Relaxed crystal structures

Sc3PS2Br2 (Immm), relaxed in r2SCAN+rVV10:
{"group": "Immm", "cell": {"a": 3.76, "b": 5.163, "c": 19.291}, "sites": [["Sc", "2a", 0, 0, 0], ["P", "2d", 0.5, 0, 0.5], ["Sc", "4i", 0, 0, 0.4004], ["S", "4j", 0.5, 0, 0.0922], ["Br", "4j", 0.5, 0, 0.3049]]}

Sc3PS2I2 (Immm), relaxed in r2SCAN+rVV10:
{"group": "Immm", "cell": {"a": 3.853, "b": 5.149, "c": 21.198}, "sites": [["Sc", "2a", 0, 0, 0], ["P", "2d", 0.5, 0, 0.5], ["Sc", "4i", 0, 0, 0.4107], ["S", "4j", 0.5, 0, 0.0827], ["I", "4j", 0.5, 0, 0.3116]]}

Y3PS3 (R3c), relaxed in r2SCAN+rVV10:
{"group": "R3c", "cell": {"a": 11.831, "c": 7.192}, "sites": [["Y", "18b", 0.8372, 0.0393, 0.4167], ["P", "6a", 0, 0, 0.152], ["S", "18b", 0.8812, 0.2575, 0.6194]]}

Sr3ScP3 (R3c), relaxed in r2SCAN+rVV10:
{"group": "R3c", "cell": {"a": 12.752, "c": 7.595}, "sites": [["P", "18b", 0.8471, 0.0392, 0.4167], ["Sc", "6a", 0, 0, 0.0894], ["Sr", "18b", 0.8777, 0.2592, 0.6192]]}
